Relaxed crystal structures

Pd3PbH (Pm-3m), relaxed in r2SCAN:
{"group": "Pm-3m", "cell": {"a": 4.122}, "sites": [["Pb", "1a", 0, 0, 0], ["Pd", "3c", 0, 0.5, 0.5], ["H", "1b", 0.5, 0.5, 0.5]]}

Pd6GaSb (P4/mmm), relaxed in r2SCAN:
{"group": "P4/mmm", "cell": {"a": 3.96, "c": 7.865}, "sites": [["Ga", "1a", 0, 0, 0], ["Sb", "1b", 0, 0, 0.5], ["Pd", "1c", 0.5, 0.5, 0], ["Pd", "1d", 0.5, 0.5, 0.5], ["Pd", "4i", 0, 0.5, 0.2425]]}

Pd2AuIn (P4/mmm), relaxed in r2SCAN:
{"group": "P4/mmm", "cell": {"a": 4.141, "c": 3.875}, "sites": [["In", "1a", 0, 0, 0], ["Au", "1c", 0.5, 0.5, 0], ["Pd", "2e", 0, 0.5, 0.5]]}

Pd2AuTl (P4/mmm), relaxed in r2SCAN:
{"group": "P4/mmm", "cell": {"a": 4.218, "c": 3.89}, "sites": [["Tl", "1a", 0, 0, 0], ["Au", "1c", 0.5, 0.5, 0], ["Pd", "2e", 0, 0.5, 0.5]]}

Pd2AuPb (P4/mmm), relaxed in r2SCAN:
{"group": "P4/mmm", "cell": {"a": 4.439, "c": 3.619}, "sites": [["Pb", "1a", 0, 0, 0], ["Au", "1c", 0.5, 0.5, 0], ["Pd", "2e", 0, 0.5, 0.5]]}

PdHg (P4/mmm), relaxed in r2SCAN:
{"group": "P4/mmm", "cell": {"a": 3.049, "c": 3.763}, "sites": [["Pd", "1a", 0, 0, 0], ["Hg", "1d", 0.5, 0.5, 0.5]]}

Pd4AuHg3 (P4/mmm), relaxed in r2SCAN:
{"group": "P4/mmm", "cell": {"a": 4.313, "c": 7.369}, "sites": [["Au", "1a", 0, 0, 0], ["Hg", "1b", 0, 0, 0.5], ["Hg", "1c", 0.5, 0.5, 0], ["Hg", "1d", 0.5, 0.5, 0.5], ["Pd", "4i", 0, 0.5, 0.2489]]}

Pd2Ge (P-62m), relaxed in r2SCAN:
{"group": "P-62m", "cell": {"a": 6.671, "c": 3.514}, "sites": [["Pd", "3f", 0.267, 0, 0], ["Pd", "3g", 0.6068, 0, 0.5], ["Ge", "2c", "1/3", "2/3", 0], ["Ge", "1b", 0, 0, 0.5]]}

Pd4AgHg3 (P4/mmm), relaxed in r2SCAN:
{"group": "P4/mmm", "cell": {"a": 4.311, "c": 7.36}, "sites": [["Ag", "1a", 0, 0, 0], ["Hg", "1b", 0, 0, 0.5], ["Hg", "1c", 0.5, 0.5, 0], ["Hg", "1d", 0.5, 0.5, 0.5], ["Pd", "4i", 0, 0.5, 0.2489]]}

Pd4AgHg3 (P4/mmm), relaxed in r2SCAN:
{"group": "P4/mmm", "cell": {"a": 6.081, "c": 3.702}, "sites": [["Ag", "1a", 0, 0, 0], ["Hg", "1c", 0.5, 0.5, 0], ["Hg", "2f", 0, 0.5, 0], ["Pd", "4k", 0.2493, 0.2493, 0.5]]}

Pd4AgHg3 (P4/mmm), relaxed in r2SCAN:
{"group": "P4/mmm", "cell": {"a": 4.714, "c": 6.177}, "sites": [["Pd", "4i", 0, 0.5, 0.2497], ["Ag", "1a", 0, 0, 0], ["Hg", "1b", 0, 0, 0.5], ["Hg", "1c", 0.5, 0.5, 0], ["Hg", "1d", 0.5, 0.5, 0.5]]}

Pd4AgTl3 (P4/mmm), relaxed in r2SCAN:
{"group": "P4/mmm", "cell": {"a": 4.687, "c": 6.593}, "sites": [["Pd", "4i", 0, 0.5, 0.2463], ["Ag", "1a", 0, 0, 0], ["Tl", "1b", 0, 0, 0.5], ["Tl", "1c", 0.5, 0.5, 0], ["Tl", "1d", 0.5, 0.5, 0.5]]}

Pd4AgHg3 (Cmmm), relaxed in r2SCAN:
{"group": "Cmmm", "cell": {"a": 7.329, "b": 6.113, "c": 6.11}, "sites": [["Ag", "2a", 0, 0, 0], ["Hg", "2b", 0.5, 0, 0], ["Hg", "2c", 0.5, 0, 0.5], ["Hg", "2d", 0, 0, 0.5], ["Pd", "8m", 0.25, 0.25, 0.2495]]}
